Relaxed structures from a DFT study of P on Al's site in Al2O3 (R-3c)

They can include metastable forms, forms that only their symmetry keeps from distorting, and reference structures, such as a clean host or a free molecule. Many lattices were held, and may come from another functional. Learned potentials proposed many of the starting structures, and made any amorphous part.

A supercell with the defect (31 Al, 48 O and 1 P atoms, charge +2), relaxed in r2SCAN:
80
Lattice="4.7596 8.2438 0 9.5191 0 0 4.7596 -2.7479 -8.6642" pbc="T T T"
Al 9.519 0 -8.405
Al 14.263 0.015 -8.424
Al 11.919 4.128 -8.424
Al 16.653 4.102 -8.424
O 5.678 -1.36 -7.587
O 10.435 -1.39 -7.584
O 7.857 -0.099 -7.584
O 12.636 -0.137 -7.551
O 10.264 1.49 -7.584
O 15.007 1.489 -7.587
O 12.822 2.746 -7.587
O 8.078 2.769 -7.551
O 10.261 4.006 -7.586
O 15.004 4.01 -7.586
O 12.6 5.613 -7.552
O 17.376 5.599 -7.586
Al 9.519 5.496 -6.85
Al 7.137 1.388 -6.738
Al 11.911 1.368 -6.737
Al 14.267 5.488 -6.737
Al 11.862 -1.384 -6.268
Al 7.149 -1.338 -6.268
Al 9.546 2.721 -6.267
Al 14.279 2.748 -6.27
O 4.079 -1.554 -5.365
O 8.782 -1.491 -5.408
O 6.402 0.108 -5.406
O 11.178 0.106 -5.408
O 8.598 1.384 -5.408
O 13.354 1.379 -5.41
O 6.409 2.63 -5.41
O 11.172 2.645 -5.406
O 13.556 4.234 -5.411
O 8.824 4.307 -5.365
O 10.896 5.488 -5.364
O 15.744 5.49 -5.406
Al 4.757 0.038 -4.572
Al 9.519 0 -4.573
Al 7.107 4.1 -4.572
Al 11.933 4.105 -4.572
P 9.519 5.496 -4.187
Al 7.148 1.364 -4.089
Al 11.885 1.372 -4.089
Al 14.283 5.509 -4.089
O 10.303 4.248 -3.368
O 8.044 5.44 -3.367
O 10.207 6.802 -3.368
O 8.053 -0.018 -3.251
O 10.236 1.279 -3.25
O 15.026 6.985 -3.251
O 3.324 0.003 -3.249
O 5.487 1.218 -3.234
O 7.853 2.879 -3.248
O 12.589 2.884 -3.234
O 5.719 4.143 -3.235
O 12.619 5.363 -3.247
Al 4.759 2.748 -2.405
Al 9.491 2.748 -2.402
Al 11.913 6.846 -2.402
Al 7.153 6.894 -2.402
Al 4.718 0.044 -1.872
Al 9.519 0 -1.927
Al 7.122 4.064 -1.872
Al 11.958 4.136 -1.871
O 1.656 -0.108 -1.082
O 6.391 -0.144 -1.123
O 4.008 1.511 -1.075
O 8.784 1.486 -1.082
O 6.207 2.716 -1.074
O 10.96 2.781 -1.123
O 4.065 4.016 -1.074
O 8.78 4.013 -1.094
O 6.448 5.605 -1.124
O 11.172 5.596 -1.094
O 8.607 6.877 -1.094
O 13.36 6.864 -1.081
Al 7.133 1.347 -0.248
Al 2.359 1.393 -0.248
Al 4.787 5.504 -0.248
Al 9.519 5.496 -0.242

A supercell with the defect (31 Al, 48 O and 1 P atoms, charge +2), relaxed in HSE06:
80
Lattice="4.7596 8.2438 0 9.5191 0 0 4.7596 -2.7479 -8.6642" pbc="T T T"
Al 9.519 0 -8.403
Al 14.262 0.015 -8.424
Al 11.92 4.128 -8.424
Al 16.653 4.101 -8.423
O 5.678 -1.359 -7.587
O 10.434 -1.391 -7.584
O 7.857 -0.098 -7.584
O 12.636 -0.138 -7.551
O 10.264 1.49 -7.584
O 15.007 1.49 -7.586
O 12.823 2.746 -7.587
O 8.079 2.769 -7.551
O 10.262 4.006 -7.586
O 15.004 4.009 -7.586
O 12.599 5.614 -7.551
O 17.375 5.599 -7.586
Al 9.519 5.496 -6.855
Al 7.137 1.389 -6.738
Al 11.912 1.368 -6.738
Al 14.266 5.487 -6.738
Al 11.861 -1.385 -6.267
Al 7.149 -1.336 -6.267
Al 9.547 2.721 -6.266
Al 14.279 2.748 -6.268
O 4.082 -1.559 -5.361
O 8.781 -1.492 -5.408
O 6.402 0.108 -5.406
O 11.179 0.105 -5.408
O 8.598 1.385 -5.407
O 13.354 1.377 -5.409
O 6.41 2.63 -5.41
O 11.173 2.644 -5.406
O 13.554 4.234 -5.41
O 8.828 4.312 -5.361
O 10.89 5.488 -5.36
O 15.744 5.49 -5.406
Al 4.757 0.036 -4.571
Al 9.519 0 -4.574
Al 7.109 4.102 -4.572
Al 11.931 4.106 -4.571
P 9.519 5.496 -4.197
Al 7.148 1.364 -4.088
Al 11.885 1.371 -4.088
Al 14.283 5.509 -4.087
O 10.3 4.253 -3.373
O 8.05 5.44 -3.373
O 10.204 6.797 -3.372
O 8.052 -0.019 -3.251
O 10.236 1.279 -3.25
O 15.027 6.985 -3.251
O 3.324 0.004 -3.247
O 5.487 1.218 -3.234
O 7.853 2.879 -3.247
O 12.588 2.884 -3.234
O 5.72 4.143 -3.235
O 12.619 5.363 -3.246
Al 4.759 2.748 -2.406
Al 9.491 2.751 -2.405
Al 11.91 6.845 -2.404
Al 7.155 6.892 -2.405
Al 4.718 0.044 -1.87
Al 9.519 0 -1.926
Al 7.122 4.063 -1.87
Al 11.959 4.136 -1.869
O 1.656 -0.108 -1.081
O 6.39 -0.145 -1.124
O 4.008 1.512 -1.074
O 8.784 1.487 -1.081
O 6.207 2.715 -1.074
O 10.96 2.783 -1.124
O 4.066 4.016 -1.074
O 8.78 4.013 -1.093
O 6.449 5.605 -1.124
O 11.172 5.595 -1.093
O 8.607 6.878 -1.093
O 13.359 6.864 -1.081
Al 7.133 1.346 -0.25
Al 2.358 1.394 -0.25
Al 4.787 5.505 -0.25
Al 9.519 5.496 -0.242

A supercell with the defect (31 Al, 48 O and 1 P atoms, charge +2), relaxed in PBEsol:
80
Lattice="4.7596 8.2438 0 9.5191 0 0 4.7596 -2.7479 -8.6642" pbc="T T T"
Al 9.519 0 -8.404
Al 14.264 0.015 -8.424
Al 11.919 4.127 -8.424
Al 16.652 4.102 -8.423
O 5.679 -1.358 -7.585
O 10.436 -1.39 -7.586
O 7.856 -0.1 -7.585
O 12.637 -0.139 -7.55
O 10.263 1.491 -7.585
O 15.006 1.491 -7.586
O 12.823 2.745 -7.587
O 8.08 2.77 -7.551
O 10.262 4.003 -7.584
O 15.003 4.009 -7.586
O 12.598 5.615 -7.551
O 17.373 5.6 -7.585
Al 9.519 5.496 -6.855
Al 7.138 1.387 -6.74
Al 11.911 1.368 -6.74
Al 14.267 5.488 -6.74
Al 11.863 -1.384 -6.266
Al 7.148 -1.339 -6.265
Al 9.545 2.723 -6.265
Al 14.279 2.748 -6.269
O 4.079 -1.555 -5.364
O 8.783 -1.493 -5.409
O 6.402 0.108 -5.406
O 11.179 0.107 -5.409
O 8.597 1.384 -5.408
O 13.352 1.38 -5.41
O 6.409 2.627 -5.41
O 11.173 2.643 -5.405
O 13.557 4.235 -5.411
O 8.825 4.308 -5.364
O 10.896 5.489 -5.363
O 15.743 5.49 -5.405
Al 4.757 0.039 -4.574
Al 9.519 0 -4.576
Al 7.106 4.1 -4.575
Al 11.934 4.105 -4.574
P 9.519 5.496 -4.189
Al 7.149 1.365 -4.087
Al 11.886 1.37 -4.087
Al 14.282 5.509 -4.087
O 10.309 4.246 -3.362
O 8.04 5.435 -3.362
O 10.205 6.808 -3.362
O 8.054 -0.018 -3.251
O 10.235 1.277 -3.251
O 15.025 6.986 -3.251
O 3.325 0.002 -3.25
O 5.488 1.218 -3.234
O 7.854 2.881 -3.25
O 12.588 2.884 -3.235
O 5.719 4.144 -3.235
O 12.617 5.363 -3.249
Al 4.759 2.748 -2.408
Al 9.493 2.749 -2.405
Al 11.911 6.847 -2.405
Al 7.153 6.892 -2.405
Al 4.721 0.04 -1.874
Al 9.519 0 -1.925
Al 7.125 4.068 -1.874
Al 11.954 4.136 -1.873
O 1.656 -0.11 -1.081
O 6.393 -0.145 -1.122
O 4.01 1.511 -1.076
O 8.785 1.488 -1.082
O 6.206 2.717 -1.075
O 10.959 2.78 -1.122
O 4.065 4.014 -1.075
O 8.783 4.013 -1.094
O 6.447 5.607 -1.123
O 11.171 5.598 -1.094
O 8.605 6.875 -1.094
O 13.358 6.864 -1.081
Al 7.133 1.348 -0.251
Al 2.36 1.393 -0.251
Al 4.786 5.503 -0.251
Al 9.519 5.496 -0.243

A supercell with the defect (31 Al, 48 O and 1 P atoms, charge +2), relaxed in RPBE:
80
Lattice="4.7596 8.2438 0 9.5191 0 0 4.7596 -2.7479 -8.6642" pbc="T T T"
Al 9.519 0 -8.404
Al 14.263 0.015 -8.423
Al 11.92 4.127 -8.424
Al 16.653 4.101 -8.423
O 5.676 -1.358 -7.585
O 10.431 -1.39 -7.585
O 7.859 -0.096 -7.585
O 12.639 -0.136 -7.55
O 10.265 1.487 -7.585
O 15.009 1.487 -7.587
O 12.819 2.745 -7.587
O 8.076 2.77 -7.551
O 10.264 4.007 -7.584
O 15.005 4.012 -7.587
O 12.6 5.611 -7.551
O 17.375 5.596 -7.584
Al 9.519 5.496 -6.854
Al 7.138 1.387 -6.74
Al 11.911 1.368 -6.74
Al 14.267 5.488 -6.74
Al 11.863 -1.384 -6.266
Al 7.148 -1.339 -6.266
Al 9.545 2.722 -6.265
Al 14.279 2.748 -6.269
O 4.076 -1.549 -5.366
O 8.78 -1.489 -5.409
O 6.4 0.105 -5.406
O 11.177 0.103 -5.409
O 8.601 1.384 -5.408
O 13.356 1.38 -5.41
O 6.407 2.63 -5.411
O 11.17 2.647 -5.405
O 13.556 4.232 -5.411
O 8.822 4.302 -5.366
O 10.902 5.488 -5.365
O 15.748 5.49 -5.405
Al 4.757 0.04 -4.575
Al 9.519 0 -4.576
Al 7.105 4.099 -4.575
Al 11.935 4.104 -4.575
P 9.519 5.496 -4.186
Al 7.149 1.364 -4.087
Al 11.886 1.371 -4.087
Al 14.282 5.509 -4.087
O 10.308 4.242 -3.359
O 8.036 5.438 -3.358
O 10.209 6.81 -3.358
O 8.05 -0.018 -3.251
O 10.237 1.281 -3.251
O 15.028 6.982 -3.251
O 3.32 0.002 -3.25
O 5.49 1.222 -3.235
O 7.856 2.876 -3.25
O 12.591 2.88 -3.235
O 5.714 4.143 -3.236
O 12.62 5.367 -3.249
Al 4.759 2.748 -2.408
Al 9.493 2.748 -2.404
Al 11.912 6.847 -2.404
Al 7.152 6.893 -2.404
Al 4.721 0.04 -1.874
Al 9.519 0 -1.925
Al 7.124 4.068 -1.874
Al 11.954 4.136 -1.873
O 1.654 -0.105 -1.081
O 6.391 -0.141 -1.123
O 4.007 1.508 -1.076
O 8.783 1.484 -1.081
O 6.211 2.717 -1.075
O 10.963 2.78 -1.123
O 4.063 4.018 -1.075
O 8.781 4.016 -1.094
O 6.445 5.604 -1.123
O 11.169 5.594 -1.094
O 8.609 6.875 -1.094
O 13.363 6.864 -1.08
Al 7.133 1.347 -0.251
Al 2.36 1.393 -0.251
Al 4.786 5.504 -0.251
Al 9.519 5.496 -0.243
